Relaxed structures from a DFT study of the etch step (*Si)3Si• + PF5(g) → (*Si)3SiF + PF4(g) (the dangling bond taking F from PF5) on Si(111), with one H on each top Si atom

They can include metastable forms, forms that only their symmetry keeps from distorting, and reference structures, such as a clean host or a free molecule. Many lattices were held, and may come from another functional. Learned potentials proposed many of the starting structures, and made any amorphous part.

A slab (5 F, 17 H, 1 P and 54 Si atoms, net moment 1 μB), relaxed in r2SCAN+rVV10 with the first 27 atoms held:
77
Lattice="11.531 0 0 -5.7655 9.9861 0 0 0 27.5" pbc="T T F"
H 1.922 1.11 6
H 5.765 1.11 6
H 9.609 1.11 6
H 0 4.438 6
H 3.844 4.438 6
H 7.687 4.438 6
H -1.922 7.767 6
H 1.922 7.767 6
H 5.766 7.767 6
Si 1.922 1.11 7.496
Si 5.765 1.11 7.496
Si 9.609 1.11 7.496
Si 0 4.438 7.496
Si 3.844 4.438 7.496
Si 7.687 4.438 7.496
Si -1.922 7.767 7.496
Si 1.922 7.767 7.496
Si 5.766 7.767 7.496
Si 0 0 8.28
Si 3.844 0 8.28
Si 7.687 0 8.28
Si -1.922 3.329 8.28
Si 1.922 3.329 8.28
Si 5.766 3.329 8.28
Si -3.844 6.657 8.28
Si 0 6.657 8.28
Si 3.844 6.657 8.28
Si 0 0 10.627
Si 7.688 0 10.629
Si -1.922 3.328 10.628
Si 1.922 3.329 10.631
Si 5.766 3.329 10.632
Si -3.84 6.659 10.625
Si -0.004 6.66 10.625
Si 3.844 6.657 10.631
Si -1.922 9.982 10.624
Si 0 2.218 11.413
Si 3.844 2.213 11.409
Si 7.688 2.219 11.416
Si -1.922 5.547 11.414
Si 5.771 5.55 11.411
Si 1.917 5.551 11.409
Si -3.843 8.876 11.412
Si 0.001 8.877 11.413
Si 3.845 8.876 11.414
Si 0.001 2.218 13.763
Si 3.844 2.204 13.764
Si 7.689 2.219 13.766
Si -1.921 5.546 13.764
Si 1.911 5.554 13.766
Si 5.778 5.553 13.768
Si -3.842 8.874 13.762
Si 0 8.876 13.762
Si 3.845 8.876 13.764
Si 3.844 4.436 14.411
Si 1.919 1.105 14.527
Si 5.771 1.106 14.53
Si 9.611 1.108 14.525
Si -0.002 4.434 14.531
Si 7.693 4.435 14.533
Si -1.92 7.766 14.525
Si 1.923 7.771 14.529
Si 5.767 7.77 14.53
H 1.918 1.102 16.022
H 5.769 1.104 16.025
H 9.613 1.107 16.021
H -0.003 4.434 16.026
H 7.696 4.436 16.028
H -1.92 7.767 16.02
H 1.916 7.776 16.023
H 5.772 7.773 16.025
F 3.708 5.904 17.496
F 3.634 3.152 17.57
F 5.29 4.502 18.113
P 3.713 4.545 18.236
F 2.133 4.591 18.294
F 3.802 4.585 19.771

A slab (5 F, 17 H, 1 P and 54 Si atoms, net moment 1 μB), relaxed in r2SCAN+rVV10 with the first 27 atoms held:
77
Lattice="11.531 0 0 -5.7655 9.9861 0 0 0 27.5" pbc="T T F"
H 1.922 1.11 6
H 5.765 1.11 6
H 9.609 1.11 6
H 0 4.438 6
H 3.844 4.438 6
H 7.687 4.438 6
H -1.922 7.767 6
H 1.922 7.767 6
H 5.766 7.767 6
Si 1.922 1.11 7.496
Si 5.765 1.11 7.496
Si 9.609 1.11 7.496
Si 0 4.438 7.496
Si 3.844 4.438 7.496
Si 7.687 4.438 7.496
Si -1.922 7.767 7.496
Si 1.922 7.767 7.496
Si 5.766 7.767 7.496
Si 0 0 8.28
Si 3.844 0 8.28
Si 7.687 0 8.28
Si -1.922 3.329 8.28
Si 1.922 3.329 8.28
Si 5.766 3.329 8.28
Si -3.844 6.657 8.28
Si 0 6.657 8.28
Si 3.844 6.657 8.28
Si 7.689 0 10.628
Si 11.53 -0.001 10.627
Si -1.921 3.329 10.628
Si 1.921 3.329 10.628
Si 5.768 3.329 10.628
Si -3.842 6.657 10.629
Si -0.001 6.657 10.63
Si 3.844 6.659 10.629
Si -1.921 9.985 10.624
Si 0 2.218 11.414
Si 3.845 2.219 11.404
Si 7.69 2.219 11.415
Si -1.921 5.546 11.417
Si 1.926 5.546 11.415
Si 5.764 5.547 11.414
Si -3.843 8.878 11.409
Si 0.001 8.878 11.41
Si 3.844 8.876 11.42
Si 0.001 2.219 13.764
Si 3.847 2.205 13.754
Si 7.69 2.22 13.765
Si -1.92 5.548 13.768
Si 1.915 5.553 13.77
Si 5.778 5.555 13.769
Si -3.839 8.878 13.756
Si 0 8.876 13.757
Si 3.846 8.875 13.773
Si 1.921 1.107 14.523
Si 5.771 1.105 14.525
Si 9.611 1.109 14.528
Si -0.001 4.434 14.533
Si 3.848 4.431 14.486
Si 7.694 4.436 14.534
Si -1.92 7.768 14.525
Si 1.918 7.773 14.53
Si 5.775 7.775 14.53
H 1.928 1.104 16.018
H 5.764 1.103 16.019
H 9.612 1.113 16.022
H 0 4.434 16.027
H 7.692 4.437 16.028
H -1.92 7.775 16.019
H 1.886 7.783 16.022
H 5.808 7.784 16.021
F 3.849 4.392 16.12
F 3.84 6.855 17.573
F 2.225 5.489 18.494
F 5.415 5.463 18.522
P 3.821 5.671 18.576
F 3.815 6.385 19.951

A slab (5 F, 17 H, 1 P and 54 Si atoms, net moment 1 μB), relaxed in r2SCAN+rVV10 with the first 27 atoms held:
77
Lattice="11.531 0 0 -5.7655 9.9861 0 0 0 27.5" pbc="T T F"
H 1.922 1.11 6
H 5.765 1.11 6
H 9.609 1.11 6
H 0 4.438 6
H 3.844 4.438 6
H 7.687 4.438 6
H -1.922 7.767 6
H 1.922 7.767 6
H 5.766 7.767 6
Si 1.922 1.11 7.496
Si 5.765 1.11 7.496
Si 9.609 1.11 7.496
Si 0 4.438 7.496
Si 3.844 4.438 7.496
Si 7.687 4.438 7.496
Si -1.922 7.767 7.496
Si 1.922 7.767 7.496
Si 5.766 7.767 7.496
Si 0 0 8.28
Si 3.844 0 8.28
Si 7.687 0 8.28
Si -1.922 3.329 8.28
Si 1.922 3.329 8.28
Si 5.766 3.329 8.28
Si -3.844 6.657 8.28
Si 0 6.657 8.28
Si 3.844 6.657 8.28
Si 0 0 10.627
Si 7.687 0 10.629
Si -1.922 3.329 10.628
Si 1.923 3.328 10.63
Si 5.765 3.328 10.631
Si -3.841 6.66 10.625
Si -0.004 6.66 10.626
Si 3.843 6.658 10.63
Si -1.922 9.983 10.627
Si 0 2.219 11.413
Si 3.844 2.214 11.415
Si 7.688 2.219 11.414
Si -1.923 5.548 11.412
Si 1.917 5.55 11.407
Si 5.77 5.551 11.409
Si -3.843 8.876 11.413
Si 0 8.876 11.413
Si 3.844 8.877 11.414
Si 0.001 2.218 13.762
Si 3.845 2.204 13.774
Si 7.69 2.218 13.764
Si -1.921 5.549 13.76
Si 1.908 5.556 13.762
Si 5.781 5.556 13.764
Si -3.841 8.876 13.761
Si 0.001 8.877 13.761
Si 3.846 8.877 13.765
Si 3.844 4.443 14.406
Si 1.917 1.104 14.532
Si 5.775 1.104 14.532
Si 9.612 1.109 14.525
Si -0.004 4.435 14.527
Si 7.695 4.435 14.528
Si -1.919 7.767 14.524
Si 1.923 7.772 14.528
Si 5.768 7.771 14.53
H 1.907 1.095 16.025
H 5.785 1.094 16.026
H 9.614 1.113 16.021
H -0.008 4.438 16.021
H 7.702 4.438 16.023
H -1.919 7.766 16.019
H 1.922 7.768 16.023
H 5.769 7.769 16.025
F 2.497 3.716 17.507
F 5.214 3.726 17.494
F 3.864 2.036 17.929
P 3.859 3.592 18.225
F 3.854 5.151 18.49
F 3.868 3.317 19.74

A slab (5 F, 17 H, 1 P and 54 Si atoms, net moment 1 μB), relaxed in r2SCAN+rVV10 with the first 27 atoms held:
77
Lattice="11.531 0 0 -5.7655 9.9861 0 0 0 27.5" pbc="T T F"
H 1.922 1.11 6
H 5.765 1.11 6
H 9.609 1.11 6
H 0 4.438 6
H 3.844 4.438 6
H 7.687 4.438 6
H -1.922 7.767 6
H 1.922 7.767 6
H 5.766 7.767 6
Si 1.922 1.11 7.496
Si 5.765 1.11 7.496
Si 9.609 1.11 7.496
Si 0 4.438 7.496
Si 3.844 4.438 7.496
Si 7.687 4.438 7.496
Si -1.922 7.767 7.496
Si 1.922 7.767 7.496
Si 5.766 7.767 7.496
Si 0 0 8.28
Si 3.844 0 8.28
Si 7.687 0 8.28
Si -1.922 3.329 8.28
Si 1.922 3.329 8.28
Si 5.766 3.329 8.28
Si -3.844 6.657 8.28
Si 0 6.657 8.28
Si 3.844 6.657 8.28
Si 0 0 10.627
Si 7.688 0 10.629
Si -1.921 3.329 10.628
Si 1.923 3.33 10.631
Si 5.766 3.33 10.631
Si -3.84 6.661 10.624
Si -0.003 6.66 10.625
Si 3.843 6.657 10.631
Si -1.921 9.983 10.624
Si 0.001 2.219 11.413
Si 3.845 2.214 11.409
Si 7.689 2.219 11.415
Si -1.922 5.548 11.412
Si 1.917 5.55 11.414
Si 5.772 5.552 11.409
Si -3.842 8.878 11.411
Si 0.001 8.877 11.413
Si 3.845 8.876 11.414
Si 0.001 2.219 13.762
Si 3.846 2.207 13.765
Si 7.69 2.219 13.765
Si -1.921 5.547 13.761
Si 1.912 5.552 13.771
Si 5.778 5.554 13.763
Si -3.841 8.877 13.76
Si 0.003 8.876 13.764
Si 3.845 8.876 13.765
Si 3.847 4.437 14.418
Si 1.921 1.108 14.527
Si 5.771 1.106 14.529
Si 9.612 1.109 14.525
Si -0.004 4.434 14.531
Si 7.692 4.437 14.528
Si -1.92 7.766 14.523
Si 1.925 7.769 14.532
Si 5.77 7.772 14.526
H 1.922 1.107 16.023
H 5.77 1.106 16.024
H 9.613 1.11 16.02
H -0.019 4.432 16.025
H 7.69 4.439 16.024
H -1.922 7.765 16.019
H 1.921 7.773 16.027
H 5.778 7.776 16.021
F 4.047 5.983 17.548
F 2.237 4.731 17.717
F 3.906 3.287 17.789
P 3.69 4.71 18.347
F 5.151 4.689 18.951
F 3.093 4.863 19.758

A slab (5 F, 17 H, 1 P and 54 Si atoms, net moment 1 μB), relaxed in r2SCAN+rVV10 with the first 27 atoms held:
77
Lattice="11.531 0 0 -5.7655 9.9861 0 0 0 27.5" pbc="T T F"
H 1.922 1.11 6
H 5.765 1.11 6
H 9.609 1.11 6
H 0 4.438 6
H 3.844 4.438 6
H 7.687 4.438 6
H -1.922 7.767 6
H 1.922 7.767 6
H 5.766 7.767 6
Si 1.922 1.11 7.496
Si 5.765 1.11 7.496
Si 9.609 1.11 7.496
Si 0 4.438 7.496
Si 3.844 4.438 7.496
Si 7.687 4.438 7.496
Si -1.922 7.767 7.496
Si 1.922 7.767 7.496
Si 5.766 7.767 7.496
Si 0 0 8.28
Si 3.844 0 8.28
Si 7.687 0 8.28
Si -1.922 3.329 8.28
Si 1.922 3.329 8.28
Si 5.766 3.329 8.28
Si -3.844 6.657 8.28
Si 0 6.657 8.28
Si 3.844 6.657 8.28
Si 0 0 10.627
Si 7.687 0 10.628
Si -1.922 3.328 10.629
Si 1.922 3.329 10.63
Si 5.765 3.329 10.632
Si -3.841 6.659 10.626
Si -0.004 6.66 10.625
Si 3.844 6.657 10.631
Si -1.923 9.981 10.626
Si 0 2.218 11.414
Si 3.844 2.213 11.409
Si 7.688 2.218 11.415
Si -1.922 5.547 11.412
Si 1.917 5.55 11.407
Si 5.77 5.55 11.414
Si -3.844 8.875 11.413
Si 0 8.876 11.412
Si 3.844 8.876 11.412
Si 0.001 2.217 13.764
Si 3.845 2.201 13.764
Si 7.69 2.218 13.766
Si -1.921 5.547 13.761
Si 1.908 5.555 13.763
Si 5.778 5.553 13.773
Si -3.842 8.873 13.763
Si 0 8.875 13.76
Si 3.846 8.875 13.762
Si 3.839 4.434 14.409
Si 1.919 1.104 14.529
Si 5.772 1.104 14.529
Si 9.612 1.106 14.526
Si -0.003 4.434 14.528
Si 7.696 4.434 14.532
Si -1.919 7.765 14.525
Si 1.923 7.771 14.527
Si 5.767 7.771 14.532
H 1.921 1.104 16.024
H 5.771 1.096 16.023
H 9.614 1.098 16.022
H -0.002 4.437 16.023
H 7.708 4.436 16.026
H -1.918 7.764 16.02
H 1.918 7.774 16.022
H 5.77 7.78 16.026
F 5.199 3.642 17.486
F 3.778 5.96 17.553
F 5.904 5.652 18.055
P 4.566 4.828 18.249
F 3.227 4.001 18.407
F 4.732 4.886 19.779
